Relaxed structures from a DFT study of O on Se's site in free-standing monolayer MoSSe (Janus 2H)

They can include metastable forms and reference structures, such as a clean host or a free molecule. Learned potentials proposed many of the starting structures, and made any amorphous part.

A slab (Mo36OS36Se35, charge +2, net moment 2 μB), relaxed in r2SCAN+rVV10:
108
Lattice="19.4219 0 0 -9.7109 16.8198 0 0 0 19" pbc="T T F"
Se 9.711 7.475 7.745
Se 3.135 1.874 7.837
Se 6.442 1.867 7.775
Se 9.711 1.866 7.76
Se 12.984 1.87 7.776
Se 16.29 1.873 7.839
Se -1.571 4.582 7.841
Se 1.572 4.58 7.837
Se 4.826 4.655 7.776
Se 8.084 4.669 7.751
Se 11.342 4.666 7.751
Se 14.594 4.655 7.779
Se -3.217 7.445 7.776
Se -0.001 7.433 7.794
Se 3.22 7.448 7.776
Se 6.467 7.469 7.751
Se 12.959 7.471 7.753
Se -4.855 10.278 7.759
Se -1.616 10.268 7.769
Se 1.62 10.265 7.769
Se 4.854 10.279 7.76
Se 8.093 10.292 7.752
Se 11.332 10.289 7.753
Se -6.489 13.113 7.776
Se -3.244 13.088 7.769
Se -0.001 13.081 7.766
Se 3.248 13.091 7.769
Se 6.493 13.111 7.777
Se 9.711 13.114 7.779
Se -4.892 15.905 7.793
Se -1.629 15.892 7.768
Se 1.633 15.889 7.768
Se 4.892 15.906 7.797
Se -8.146 15.97 7.84
Se 8.149 15.974 7.839
O -0.003 1.866 8.54
Mo 8.086 2.807 9.449
Mo 11.337 2.802 9.45
Mo 6.465 5.601 9.448
Mo 9.714 5.603 9.437
Mo 4.856 8.401 9.45
Mo 8.092 8.413 9.437
Mo 11.33 8.409 9.438
Mo 3.221 0.013 9.521
Mo 6.462 -0.001 9.469
Mo 9.714 -0.001 9.454
Mo 12.958 0.005 9.47
Mo 16.205 0.011 9.522
Mo 4.834 2.802 9.482
Mo 14.594 2.802 9.484
Mo -3.226 5.585 9.484
Mo 0.004 5.585 9.522
Mo 3.225 5.587 9.483
Mo 12.954 5.605 9.45
Mo -4.848 8.403 9.45
Mo -1.614 8.402 9.47
Mo 1.613 8.398 9.47
Mo -6.476 11.222 9.45
Mo -3.24 11.21 9.455
Mo 0.004 11.208 9.458
Mo 3.238 11.215 9.455
Mo 6.477 11.219 9.45
Mo 9.713 11.219 9.45
Mo -8.104 14.036 9.484
Mo -4.859 14.023 9.469
Mo -1.62 14.021 9.457
Mo 1.62 14.016 9.457
Mo 4.865 14.022 9.47
Mo 8.105 14.04 9.485
Mo 0.001 0.108 9.591
Mo -1.524 2.749 9.591
Mo 1.521 2.746 9.587
S 3.235 1.884 11.041
S 6.477 1.873 10.982
S 9.709 1.872 10.968
S 12.949 1.877 10.985
S 16.19 1.88 11.044
S -1.627 4.666 11.043
S 1.631 4.661 11.042
S 4.861 4.674 10.991
S 8.095 4.678 10.965
S 11.33 4.674 10.966
S 14.557 4.675 10.992
S -3.238 7.471 10.985
S -0.002 7.482 11.009
S 3.243 7.474 10.983
S 6.481 7.474 10.965
S 9.709 7.474 10.957
S 12.945 7.479 10.966
S -4.861 10.275 10.97
S -1.62 10.283 10.98
S 1.624 10.278 10.981
S 4.858 10.274 10.969
S 8.095 10.277 10.966
S 11.331 10.273 10.966
S -6.477 13.082 10.984
S -3.233 13.078 10.979
S -0.002 13.08 10.978
S 3.238 13.082 10.98
S 6.483 13.078 10.985
S 9.71 13.072 10.992
S -8.101 15.88 11.042
S -4.85 15.88 11.008
S -1.615 15.89 10.98
S 1.619 15.885 10.98
S 4.847 15.88 11.006
S 8.106 15.883 11.044
S 0 1.868 11.255

A slab (Mo36OS36Se35, charge +1, net moment 1 μB), relaxed in r2SCAN+rVV10:
108
Lattice="19.4219 0 0 -9.7109 16.8198 0 0 0 19" pbc="T T F"
Se 3.14 1.873 7.838
Se 6.443 1.869 7.778
Se 9.712 1.868 7.761
Se 12.981 1.869 7.775
Se 16.287 1.873 7.836
Se -1.571 4.583 7.836
Se 1.573 4.583 7.837
Se 4.831 4.658 7.78
Se 8.085 4.668 7.757
Se 11.339 4.668 7.756
Se 14.593 4.658 7.778
Se -3.221 7.448 7.776
Se 0 7.437 7.793
Se 3.222 7.448 7.777
Se 6.467 7.471 7.757
Se 9.712 7.476 7.751
Se 12.956 7.471 7.756
Se -4.855 10.28 7.762
Se -1.617 10.268 7.768
Se 1.618 10.268 7.768
Se 4.856 10.28 7.761
Se 8.094 10.289 7.757
Se 11.33 10.289 7.757
Se -6.489 13.11 7.778
Se -3.246 13.089 7.769
Se 0 13.082 7.764
Se 3.247 13.089 7.768
Se 6.492 13.11 7.777
Se 9.713 13.112 7.78
Se -4.889 15.905 7.795
Se -1.628 15.89 7.769
Se 1.629 15.89 7.768
Se 4.891 15.905 7.793
Se -8.143 15.969 7.839
Se 8.15 15.97 7.837
O 0.003 1.869 8.535
Mo 9.712 5.606 9.442
Mo 8.092 8.411 9.442
Mo 11.331 8.411 9.442
Mo 3.222 0.011 9.52
Mo 6.465 0.002 9.469
Mo 9.712 0.002 9.453
Mo 12.959 0.003 9.467
Mo 16.205 0.01 9.517
Mo 4.834 2.804 9.484
Mo 8.087 2.804 9.451
Mo 11.338 2.803 9.45
Mo 14.593 2.803 9.48
Mo -3.224 5.585 9.481
Mo 0 5.587 9.518
Mo 3.225 5.586 9.483
Mo 6.469 5.603 9.452
Mo 12.955 5.604 9.451
Mo -4.852 8.404 9.451
Mo -1.616 8.401 9.468
Mo 1.616 8.401 9.468
Mo 4.853 8.405 9.451
Mo -6.477 11.22 9.452
Mo -3.238 11.212 9.454
Mo 0 11.211 9.455
Mo 3.239 11.213 9.453
Mo 6.478 11.219 9.452
Mo 9.711 11.221 9.453
Mo -8.104 14.037 9.484
Mo -4.861 14.024 9.469
Mo -1.62 14.018 9.456
Mo 1.621 14.018 9.455
Mo 4.864 14.024 9.467
Mo 8.106 14.038 9.483
Mo 0.003 0.109 9.585
Mo -1.523 2.749 9.585
Mo 1.526 2.749 9.585
S 3.235 1.882 11.039
S 6.475 1.874 10.982
S 9.713 1.873 10.968
S 12.951 1.874 10.98
S 16.189 1.881 11.037
S -1.627 4.663 11.038
S 1.627 4.663 11.037
S 4.863 4.677 10.991
S 8.096 4.675 10.966
S 11.329 4.674 10.966
S 14.561 4.676 10.988
S -3.24 7.472 10.981
S -0.001 7.485 11.003
S 3.241 7.473 10.981
S 6.478 7.477 10.966
S 9.712 7.475 10.96
S 12.946 7.476 10.966
S -4.858 10.277 10.968
S -1.62 10.281 10.976
S 1.621 10.281 10.976
S 4.859 10.278 10.968
S 8.094 10.276 10.967
S 11.329 10.276 10.967
S -6.477 13.081 10.983
S -3.235 13.079 10.977
S 0.001 13.082 10.974
S 3.238 13.081 10.976
S 6.48 13.081 10.981
S 9.712 13.075 10.991
S -8.102 15.882 11.038
S -4.846 15.881 11.005
S -1.615 15.886 10.977
S 1.618 15.886 10.975
S 4.85 15.882 11.002
S 8.107 15.883 11.037
S 0.002 1.869 11.249

A slab (Mo36OS36Se35), relaxed in r2SCAN+rVV10:
108
Lattice="19.4219 0 0 -9.7109 16.8198 0 0 0 19" pbc="T T F"
Se 3.141 1.873 7.833
Se 6.444 1.869 7.783
Se 9.711 1.868 7.77
Se 12.98 1.869 7.779
Se 16.286 1.874 7.83
Se -1.572 4.584 7.83
Se 1.575 4.584 7.832
Se 4.834 4.658 7.782
Se 8.086 4.668 7.767
Se 11.337 4.668 7.765
Se 14.59 4.659 7.779
Se -3.222 7.449 7.779
Se 0.001 7.437 7.796
Se 3.223 7.447 7.781
Se 6.468 7.47 7.766
Se 9.711 7.475 7.762
Se 12.955 7.471 7.765
Se -4.855 10.279 7.77
Se -1.617 10.268 7.776
Se 1.618 10.267 7.775
Se 4.856 10.278 7.769
Se 8.094 10.286 7.766
Se 11.33 10.286 7.766
Se -6.489 13.108 7.782
Se -3.246 13.088 7.777
Se 0 13.082 7.773
Se 3.247 13.088 7.775
Se 6.492 13.108 7.779
Se 9.713 13.108 7.781
Se -4.888 15.904 7.798
Se -1.628 15.89 7.777
Se 1.629 15.89 7.775
Se 4.89 15.904 7.794
Se -8.143 15.967 7.833
Se 8.15 15.968 7.83
O 0.002 1.868 8.517
Mo 3.22 0.01 9.518
Mo 6.465 0.003 9.474
Mo 9.712 0.001 9.461
Mo 12.96 0.003 9.47
Mo 16.206 0.01 9.513
Mo 4.832 2.805 9.484
Mo 8.086 2.802 9.46
Mo 11.338 2.802 9.458
Mo 14.594 2.804 9.479
Mo -3.225 5.584 9.479
Mo 0 5.585 9.515
Mo 3.226 5.583 9.482
Mo 6.469 5.603 9.46
Mo 9.712 5.605 9.453
Mo 12.955 5.602 9.458
Mo -4.851 8.403 9.458
Mo -1.616 8.399 9.471
Mo 1.617 8.399 9.472
Mo 4.852 8.403 9.459
Mo 8.092 8.41 9.453
Mo 11.331 8.41 9.453
Mo -6.477 11.219 9.459
Mo -3.238 11.212 9.461
Mo 0.001 11.21 9.462
Mo 3.239 11.212 9.46
Mo 6.478 11.219 9.458
Mo 9.711 11.22 9.459
Mo -8.106 14.036 9.482
Mo -4.863 14.023 9.474
Mo -1.62 14.018 9.464
Mo 1.622 14.018 9.462
Mo 4.865 14.024 9.47
Mo 8.108 14.037 9.48
Mo 0.003 0.108 9.577
Mo -1.523 2.749 9.576
Mo 1.526 2.749 9.577
S 3.232 1.882 11.04
S 6.471 1.874 10.992
S 9.713 1.872 10.979
S 12.955 1.874 10.988
S 16.192 1.88 11.037
S -1.627 4.661 11.037
S 1.627 4.66 11.038
S 4.86 4.674 10.998
S 8.094 4.673 10.979
S 11.331 4.672 10.977
S 14.565 4.673 10.994
S -3.239 7.467 10.989
S 0 7.48 11.008
S 3.239 7.469 10.99
S 6.475 7.475 10.978
S 9.712 7.475 10.974
S 12.948 7.474 10.977
S -4.858 10.276 10.979
S -1.62 10.277 10.985
S 1.621 10.278 10.985
S 4.859 10.277 10.978
S 8.093 10.278 10.978
S 11.329 10.277 10.978
S -6.48 13.083 10.991
S -3.237 13.08 10.987
S 0.002 13.082 10.984
S 3.24 13.081 10.984
S 6.482 13.084 10.988
S 9.711 13.078 10.997
S -8.105 15.883 11.039
S -4.85 15.883 11.011
S -1.616 15.887 10.987
S 1.62 15.887 10.985
S 4.854 15.883 11.006
S 8.109 15.884 11.036
S 0.002 1.868 11.238

A slab (Mo36OS36Se35), relaxed in HSE06:
108
Lattice="19.289 0 0 -9.6445 16.7047 0 0 0 19" pbc="T T F"
Se 3.12 1.861 7.847
Se 6.397 1.857 7.795
Se 9.644 1.856 7.781
Se 12.892 1.857 7.792
Se 16.171 1.861 7.845
Se -1.563 4.555 7.845
Se 1.564 4.554 7.846
Se 4.798 4.626 7.794
Se 8.029 4.636 7.775
Se 11.26 4.636 7.775
Se 14.491 4.627 7.792
Se -3.2 7.396 7.793
Se 0 7.385 7.809
Se 3.199 7.395 7.793
Se 6.422 7.419 7.775
Se 9.644 7.424 7.769
Se 12.867 7.42 7.774
Se -4.822 10.209 7.78
Se -1.607 10.197 7.788
Se 1.606 10.197 7.787
Se 4.822 10.208 7.779
Se 8.037 10.217 7.774
Se 11.252 10.218 7.775
Se -6.447 13.02 7.794
Se -3.225 13 7.788
Se 0 12.993 7.785
Se 3.225 12.999 7.787
Se 6.448 13.02 7.792
Se 9.645 13.02 7.793
Se -4.856 15.797 7.811
Se -1.619 15.782 7.788
Se 1.618 15.782 7.787
Se 4.857 15.796 7.808
Se -8.088 15.858 7.847
Se 8.091 15.858 7.845
O 0 1.856 8.532
Mo 3.198 0.011 9.522
Mo 6.419 0.004 9.477
Mo 9.645 0.002 9.464
Mo 12.871 0.004 9.475
Mo 16.093 0.011 9.519
Mo 4.798 2.787 9.488
Mo 8.03 2.784 9.461
Mo 11.26 2.784 9.46
Mo 14.493 2.787 9.485
Mo -0.001 5.548 9.52
Mo 3.204 5.545 9.487
Mo 16.085 5.545 9.486
Mo 6.424 5.565 9.461
Mo 9.645 5.567 9.452
Mo 12.865 5.565 9.46
Mo -4.819 8.346 9.46
Mo -1.605 8.341 9.476
Mo 1.605 8.341 9.476
Mo 4.818 8.346 9.46
Mo 8.036 8.353 9.452
Mo 11.253 8.353 9.452
Mo -6.434 11.143 9.46
Mo -3.217 11.135 9.464
Mo 0 11.133 9.465
Mo 3.217 11.136 9.463
Mo 6.434 11.143 9.459
Mo 9.644 11.143 9.46
Mo -4.831 13.929 9.477
Mo -1.61 13.922 9.466
Mo 1.61 13.922 9.465
Mo 4.831 13.928 9.475
Mo 8.052 13.941 9.486
Mo 11.237 13.941 9.487
Mo 0.001 0.106 9.582
Mo -1.515 2.731 9.581
Mo 1.516 2.731 9.582
S 3.209 1.87 11.038
S 6.426 1.862 10.988
S 9.645 1.861 10.974
S 12.864 1.862 10.985
S 16.081 1.869 11.036
S -1.616 4.629 11.036
S 1.615 4.629 11.036
S 4.827 4.644 10.995
S 8.038 4.642 10.972
S 11.251 4.642 10.971
S 14.462 4.643 10.993
S -3.218 7.418 10.986
S 0 7.43 11.006
S 3.218 7.418 10.986
S 6.432 7.425 10.971
S 9.644 7.424 10.965
S 12.857 7.424 10.971
S -4.826 10.206 10.974
S -1.61 10.208 10.981
S 1.61 10.208 10.981
S 4.826 10.206 10.973
S 8.038 10.207 10.971
S 11.25 10.207 10.971
S -6.437 12.993 10.987
S -3.216 12.991 10.982
S 0 12.993 10.979
S 3.217 12.991 10.98
S 6.437 12.993 10.985
S 9.644 12.987 10.993
S -8.051 15.775 11.037
S -4.817 15.774 11.008
S -1.606 15.779 10.982
S 1.607 15.779 10.981
S 4.819 15.774 11.005
S 8.052 15.775 11.036
S 0.001 1.856 11.231

A slab (Mo36OS36Se35, charge -1, net moment 1 μB), relaxed in r2SCAN+rVV10:
108
Lattice="19.4219 0 0 -9.7109 16.8198 0 0 0 19" pbc="T T F"
Se 9.712 7.475 7.747
Se 3.133 1.873 7.842
Se 6.439 1.868 7.779
Se 9.712 1.867 7.762
Se 12.984 1.868 7.779
Se 16.29 1.875 7.843
Se -1.572 4.581 7.844
Se 1.57 4.579 7.842
Se 4.827 4.655 7.781
Se 8.083 4.665 7.755
Se 11.34 4.665 7.755
Se 14.596 4.657 7.781
Se -3.218 7.445 7.779
Se 0 7.432 7.801
Se 3.219 7.444 7.779
Se 6.464 7.469 7.755
Se 12.958 7.47 7.756
Se -4.853 10.279 7.763
Se -1.616 10.265 7.773
Se 1.618 10.265 7.773
Se 4.855 10.279 7.762
Se 8.093 10.29 7.755
Se 11.33 10.289 7.755
Se -6.49 13.112 7.779
Se -3.247 13.09 7.773
Se 0.001 13.082 7.769
Se 3.249 13.09 7.772
Se 6.493 13.112 7.779
Se 9.713 13.114 7.781
Se -4.893 15.907 7.8
Se -1.63 15.89 7.772
Se 1.632 15.89 7.772
Se 4.896 15.908 7.801
Se -8.148 15.97 7.844
Se 8.151 15.972 7.843
O 0 1.869 8.536
Mo 8.085 2.801 9.449
Mo 11.338 2.802 9.448
Mo 6.468 5.602 9.447
Mo 9.711 5.605 9.437
Mo 12.954 5.602 9.45
Mo -4.85 8.402 9.45
Mo 4.851 8.403 9.449
Mo 8.093 8.409 9.437
Mo 11.33 8.41 9.435
Mo -6.477 11.221 9.449
Mo 6.478 11.22 9.448
Mo 9.711 11.22 9.45
Mo 3.219 0.011 9.523
Mo 6.464 0.004 9.468
Mo 9.712 0.002 9.454
Mo 12.959 0.004 9.47
Mo 16.206 0.012 9.522
Mo 4.831 2.802 9.483
Mo 14.591 2.804 9.483
Mo -3.226 5.586 9.482
Mo 0.001 5.585 9.525
Mo 3.224 5.584 9.483
Mo -1.617 8.399 9.471
Mo 1.617 8.398 9.469
Mo -3.237 11.212 9.453
Mo 0.001 11.211 9.457
Mo 3.24 11.212 9.454
Mo -8.104 14.034 9.482
Mo -4.863 14.022 9.47
Mo -1.619 14.017 9.457
Mo 1.622 14.018 9.455
Mo 4.866 14.023 9.47
Mo 8.107 14.036 9.483
Mo 0.002 0.109 9.592
Mo -1.523 2.749 9.592
Mo 1.525 2.749 9.59
S 3.235 1.883 11.044
S 6.474 1.873 10.984
S 9.712 1.874 10.967
S 12.948 1.875 10.984
S 16.187 1.88 11.044
S -1.63 4.666 11.044
S 1.631 4.662 11.044
S 4.864 4.676 10.99
S 8.094 4.674 10.962
S 11.327 4.673 10.962
S 14.56 4.677 10.992
S -3.241 7.471 10.985
S 0.001 7.485 11.008
S 3.241 7.471 10.984
S 6.478 7.474 10.962
S 9.712 7.475 10.954
S 12.944 7.476 10.963
S -4.858 10.277 10.967
S -1.621 10.281 10.978
S 1.622 10.278 10.977
S 4.861 10.276 10.967
S 8.093 10.275 10.962
S 11.329 10.274 10.962
S -6.479 13.08 10.985
S -3.236 13.078 10.977
S 0.002 13.083 10.975
S 3.238 13.08 10.977
S 6.481 13.077 10.984
S 9.713 13.073 10.992
S -8.103 15.877 11.043
S -4.847 15.881 11.007
S -1.617 15.887 10.977
S 1.617 15.886 10.977
S 4.851 15.882 11.007
S 8.105 15.88 11.043
S 0.003 1.869 11.253

A slab (Mo36OS36Se35, charge -1, net moment 1 μB), relaxed in r2SCAN+rVV10:
108
Lattice="19.4219 0 0 -9.7109 16.8198 0 0 0 19" pbc="T T F"
Se 3.138 1.875 7.839
Se 6.443 1.868 7.781
Se 9.71 1.867 7.766
Se 12.979 1.869 7.777
Se 16.287 1.873 7.832
Se -1.572 4.582 7.834
Se 1.575 4.582 7.838
Se 4.831 4.658 7.783
Se 8.084 4.667 7.764
Se 11.336 4.667 7.762
Se 14.591 4.658 7.78
Se -3.222 7.448 7.778
Se 0 7.435 7.797
Se 3.221 7.447 7.78
Se 6.466 7.469 7.763
Se 9.711 7.474 7.758
Se 12.955 7.471 7.762
Se -4.855 10.279 7.767
Se -1.618 10.267 7.773
Se 1.616 10.267 7.773
Se 4.855 10.278 7.766
Se 8.093 10.285 7.762
Se 11.329 10.287 7.763
Se -6.49 13.108 7.781
Se -3.248 13.089 7.774
Se -0.001 13.082 7.77
Se 3.246 13.088 7.772
Se 6.49 13.108 7.777
Se 9.711 13.108 7.781
Se -4.891 15.905 7.8
Se -1.63 15.889 7.774
Se 1.628 15.889 7.772
Se 4.89 15.904 7.795
Se -8.146 15.968 7.838
Se 8.15 15.968 7.835
O 0 1.869 8.525
Mo 9.711 5.605 9.447
Mo 8.092 8.409 9.446
Mo 11.33 8.409 9.447
Mo 3.218 0.011 9.518
Mo 6.465 0.003 9.471
Mo 9.711 0.001 9.456
Mo 12.958 0.003 9.465
Mo 16.203 0.01 9.514
Mo 4.834 2.804 9.483
Mo 8.086 2.801 9.454
Mo 11.337 2.801 9.453
Mo 14.592 2.801 9.477
Mo -3.224 5.585 9.478
Mo -0.002 5.585 9.517
Mo 3.227 5.586 9.481
Mo 6.468 5.602 9.457
Mo 12.953 5.602 9.452
Mo -4.851 8.403 9.454
Mo -1.617 8.399 9.467
Mo 1.617 8.4 9.469
Mo 4.85 8.402 9.454
Mo -6.477 11.219 9.453
Mo -3.239 11.212 9.457
Mo -0.001 11.211 9.458
Mo 3.237 11.213 9.454
Mo 6.477 11.22 9.453
Mo 9.71 11.219 9.456
Mo -4.864 14.022 9.471
Mo -1.621 14.017 9.457
Mo 1.62 14.017 9.457
Mo 4.864 14.022 9.467
Mo 8.105 14.034 9.478
Mo 11.316 14.034 9.481
Mo 0.001 0.109 9.582
Mo -1.526 2.748 9.579
Mo 1.524 2.748 9.583
S 3.233 1.881 11.038
S 6.474 1.873 10.987
S 9.712 1.872 10.972
S 12.952 1.871 10.982
S 16.188 1.88 11.035
S -1.629 4.661 11.036
S 1.628 4.663 11.036
S 4.859 4.675 10.994
S 8.094 4.671 10.971
S 11.331 4.672 10.969
S 14.562 4.674 10.987
S -3.238 7.469 10.983
S -0.001 7.483 11.003
S 3.238 7.47 10.985
S 6.476 7.476 10.97
S 9.71 7.475 10.966
S 12.947 7.473 10.969
S -4.859 10.276 10.972
S -1.621 10.277 10.978
S 1.621 10.28 10.978
S 4.857 10.278 10.971
S 8.092 10.275 10.97
S 11.33 10.277 10.97
S -6.481 13.08 10.986
S -3.236 13.08 10.98
S -0.001 13.082 10.976
S 3.237 13.079 10.977
S 6.48 13.082 10.984
S 9.709 13.076 10.992
S -8.104 15.882 11.036
S -4.851 15.882 11.006
S -1.616 15.885 10.979
S 1.619 15.887 10.977
S 4.849 15.882 11.001
S 8.105 15.88 11.034
S -0.001 1.869 11.242

A slab (Mo36OS36Se35, charge -2), relaxed in r2SCAN+rVV10:
108
Lattice="19.4219 0 0 -9.7109 16.8198 0 0 0 19" pbc="T T F"
Se 9.712 7.474 7.749
Se 3.134 1.874 7.841
Se 6.441 1.867 7.777
Se 9.712 1.866 7.764
Se 12.983 1.867 7.778
Se 16.289 1.874 7.843
Se -1.572 4.577 7.842
Se 1.573 4.577 7.842
Se 4.829 4.654 7.781
Se 8.084 4.665 7.758
Se 11.339 4.665 7.758
Se 14.594 4.654 7.782
Se -3.219 7.444 7.778
Se 0 7.429 7.8
Se 3.22 7.444 7.778
Se 6.465 7.469 7.758
Se 12.958 7.468 7.758
Se -4.854 10.278 7.764
Se -1.616 10.264 7.774
Se 1.617 10.264 7.774
Se 4.855 10.278 7.764
Se 8.093 10.288 7.758
Se 11.33 10.288 7.758
Se -6.49 13.11 7.778
Se -3.247 13.088 7.773
Se 0.001 13.08 7.769
Se 3.248 13.088 7.774
Se 6.491 13.11 7.778
Se 9.712 13.112 7.782
Se -4.893 15.906 7.8
Se -1.63 15.888 7.773
Se 1.632 15.888 7.774
Se 4.894 15.906 7.801
Se -8.149 15.97 7.841
Se 8.15 15.97 7.842
O 0 1.867 8.536
Mo 8.084 2.799 9.448
Mo 11.339 2.799 9.449
Mo 6.468 5.601 9.449
Mo 9.712 5.606 9.438
Mo 12.955 5.601 9.45
Mo -4.848 8.401 9.449
Mo 4.849 8.401 9.448
Mo 8.094 8.407 9.438
Mo 11.329 8.407 9.438
Mo -6.476 11.221 9.449
Mo 6.477 11.221 9.449
Mo 9.711 11.218 9.449
Mo 3.218 0.009 9.519
Mo 6.465 0.004 9.467
Mo 9.712 -0.001 9.453
Mo 12.959 0.004 9.468
Mo 16.205 0.009 9.521
Mo 4.835 2.8 9.479
Mo 14.589 2.8 9.48
Mo -3.225 5.587 9.48
Mo 0.001 5.582 9.52
Mo 3.226 5.586 9.479
Mo -1.618 8.396 9.468
Mo 1.619 8.396 9.468
Mo -3.238 11.211 9.453
Mo 0.001 11.211 9.456
Mo 3.239 11.211 9.453
Mo -8.102 14.034 9.479
Mo -4.865 14.02 9.468
Mo -1.618 14.015 9.456
Mo 1.62 14.015 9.456
Mo 4.866 14.02 9.468
Mo 8.103 14.034 9.48
Mo 0.001 0.109 9.589
Mo -1.521 2.746 9.589
Mo 1.523 2.746 9.588
S 3.237 1.88 11.037
S 6.473 1.872 10.98
S 9.711 1.871 10.964
S 12.95 1.872 10.982
S 16.186 1.88 11.038
S -1.629 4.663 11.038
S 1.63 4.663 11.037
S 4.862 4.674 10.986
S 8.095 4.672 10.96
S 11.327 4.672 10.96
S 14.56 4.674 10.987
S -3.241 7.47 10.981
S 0.001 7.481 11.002
S 3.242 7.47 10.981
S 6.477 7.475 10.96
S 9.711 7.474 10.954
S 12.946 7.475 10.96
S -4.859 10.275 10.964
S -1.62 10.277 10.974
S 1.621 10.277 10.974
S 4.86 10.275 10.964
S 8.093 10.274 10.96
S 11.33 10.274 10.96
S -6.479 13.079 10.981
S -3.237 13.078 10.973
S 0.001 13.08 10.973
S 3.238 13.078 10.974
S 6.48 13.079 10.981
S 9.712 13.073 10.986
S -8.103 15.878 11.037
S -4.848 15.88 11.001
S -1.617 15.885 10.973
S 1.617 15.885 10.974
S 4.849 15.879 11.002
S 8.105 15.877 11.038
S 0.001 1.867 11.251

A slab (Mo36OS36Se35, charge -2, net moment 2 μB), relaxed in r2SCAN+rVV10:
108
Lattice="19.4219 0 0 -9.7109 16.8198 0 0 0 19" pbc="T T F"
Se 3.133 1.874 7.84
Se 6.44 1.867 7.777
Se 9.711 1.866 7.765
Se 12.981 1.867 7.779
Se 16.288 1.874 7.841
Se -1.573 4.579 7.841
Se 1.572 4.579 7.84
Se 4.828 4.656 7.781
Se 8.083 4.666 7.759
Se 11.338 4.666 7.759
Se 14.593 4.655 7.782
Se -3.22 7.445 7.779
Se -0.001 7.431 7.8
Se 3.219 7.446 7.778
Se 6.464 7.47 7.759
Se 9.71 7.475 7.751
Se 12.957 7.469 7.76
Se -4.855 10.278 7.766
Se -1.617 10.265 7.775
Se 1.616 10.265 7.775
Se 4.854 10.279 7.766
Se 8.091 10.288 7.76
Se 11.329 10.288 7.759
Se -6.491 13.11 7.778
Se -3.247 13.089 7.774
Se 0 13.081 7.771
Se 3.247 13.089 7.775
Se 6.49 13.11 7.779
Se 9.71 13.112 7.782
Se -4.893 15.906 7.799
Se -1.63 15.889 7.774
Se 1.63 15.889 7.775
Se 4.893 15.906 7.801
Se -8.15 15.97 7.84
Se 8.149 15.97 7.841
O -0.001 1.868 8.535
Mo 8.083 2.799 9.449
Mo 11.338 2.8 9.45
Mo 6.467 5.602 9.45
Mo 9.71 5.607 9.439
Mo -4.849 8.402 9.45
Mo 4.848 8.402 9.45
Mo 8.093 8.408 9.439
Mo 11.328 8.408 9.439
Mo -6.477 11.222 9.449
Mo 6.476 11.222 9.45
Mo 3.217 0.01 9.518
Mo 6.464 0.005 9.467
Mo 9.711 0 9.454
Mo 12.957 0.005 9.469
Mo 16.204 0.01 9.52
Mo 4.834 2.801 9.478
Mo 14.588 2.801 9.48
Mo -3.226 5.588 9.48
Mo 0 5.583 9.519
Mo 3.225 5.587 9.479
Mo 12.954 5.602 9.451
Mo -1.619 8.397 9.469
Mo 1.618 8.397 9.469
Mo -3.238 11.212 9.454
Mo -0.001 11.212 9.458
Mo 3.238 11.212 9.455
Mo 9.71 11.22 9.45
Mo -8.103 14.035 9.479
Mo -4.866 14.021 9.468
Mo -1.619 14.016 9.457
Mo 1.619 14.016 9.458
Mo 4.865 14.021 9.469
Mo 8.102 14.035 9.48
Mo -0.001 0.11 9.587
Mo -1.523 2.747 9.588
Mo 1.522 2.747 9.587
S 3.236 1.881 11.036
S 6.472 1.873 10.981
S 9.71 1.872 10.965
S 12.949 1.873 10.982
S 16.186 1.881 11.038
S -1.629 4.664 11.037
S 1.629 4.663 11.036
S 4.861 4.674 10.986
S 8.094 4.672 10.96
S 11.327 4.672 10.961
S 14.56 4.675 10.987
S -3.241 7.471 10.982
S 0 7.482 11.002
S 3.24 7.47 10.981
S 6.476 7.475 10.961
S 9.71 7.474 10.956
S 12.945 7.475 10.961
S -4.86 10.276 10.965
S -1.621 10.278 10.975
S 1.62 10.278 10.975
S 4.859 10.275 10.966
S 8.092 10.275 10.961
S 11.329 10.275 10.961
S -6.48 13.08 10.981
S -3.238 13.079 10.975
S -0.001 13.081 10.974
S 3.237 13.079 10.975
S 6.479 13.08 10.982
S 9.711 13.074 10.986
S -8.105 15.879 11.036
S -4.849 15.881 11.001
S -1.618 15.886 10.974
S 1.616 15.886 10.975
S 4.849 15.881 11.002
S 8.104 15.879 11.037
S 0 1.868 11.249
